Relaxed surfaces of YBi2ReO8 (P-1)

Miller indices refer to the conventional cell with roughly a = 5.5 Å, b = 5.5 Å, c = 13.0 Å, alpha = 95.1°, beta = 95.1°, gamma = 90.0°. A slab's termination, or an adsorbate's site, needn't be the most stable one. Unless it was free, the lattice is the bulk crystal's, which may come from another functional.

A (001) slab (4 Bi, 16 O, 2 Re and 2 Y atoms), relaxed in r2SCAN:
24
Lattice="5.5705 0 0 -0.0634 5.5741 0 0 0 29.369" pbc="T T F"
O 3.522 2.204 7.808
Re 3.545 2.183 9.505
O 3.111 0.623 10.149
O 5.104 2.622 10.147
O 2.413 3.311 10.2
Bi 1.163 1.797 12.23
Bi 3.91 4.578 12.23
O 2.606 0.35 13.31
O 5.378 0.378 13.327
O 2.574 3.152 13.311
O 5.373 3.152 13.309
Y 3.966 1.774 14.684
Y 1.149 4.561 14.684
O 2.555 3.17 16.042
O 2.56 0.396 16.06
O 5.359 0.396 16.058
O 5.326 3.198 16.059
Bi 1.199 1.751 17.139
Bi 3.959 4.544 17.139
O 5.52 0.237 19.169
O 2.829 0.926 19.222
O 4.821 2.925 19.22
Re 4.387 1.365 19.864
O 4.411 1.344 21.561

A (001) slab (8 Bi, 32 O, 4 Re and 4 Y atoms), relaxed in r2SCAN with the first 26 atoms held:
48
Lattice="5.5705 0 0 -0.0634 5.5741 0 0 0 40.8384" pbc="T T F"
Y 3.966 1.774 14.684
Y 1.149 4.561 14.684
O 5.367 0.392 16.045
O 2.561 3.16 16.046
O 2.578 0.386 16.066
O 5.34 3.179 16.062
Bi 1.186 1.776 17.135
Bi 3.933 4.55 17.133
O 1.905 3.853 19.119
O 5.473 0.235 19.238
O 4.805 2.88 19.28
O 2.819 0.94 19.408
Re 4.394 1.358 19.988
Re 1.934 3.964 20.85
O 3.509 4.381 21.43
O 1.523 2.442 21.559
O 0.855 5.087 21.6
O 4.423 1.469 21.719
Bi 2.395 0.772 23.706
Bi 5.142 3.546 23.704
O 0.988 2.143 24.776
O 3.766 2.162 24.792
O 0.961 4.93 24.794
O 3.75 4.936 24.772
Y 5.179 0.761 26.154
Y 2.362 3.548 26.154
O 3.52 2.208 7.809
Re 3.54 2.189 9.507
O 3.107 0.63 10.152
O 5.098 2.63 10.151
O 2.406 3.317 10.197
Bi 1.161 1.801 12.23
Bi 3.907 4.581 12.23
O 2.602 0.353 13.313
O 5.377 0.379 13.317
O 2.572 3.154 13.315
O 5.37 3.156 13.311
O 0.958 2.166 27.527
O 3.756 2.168 27.524
O 0.951 4.943 27.522
O 3.726 4.969 27.526
Bi 2.421 0.741 28.608
Bi 5.167 3.521 28.608
O 3.922 2.005 30.641
O 1.23 2.692 30.687
O 3.221 4.692 30.687
Re 2.788 3.133 31.332
O 2.808 3.113 33.03
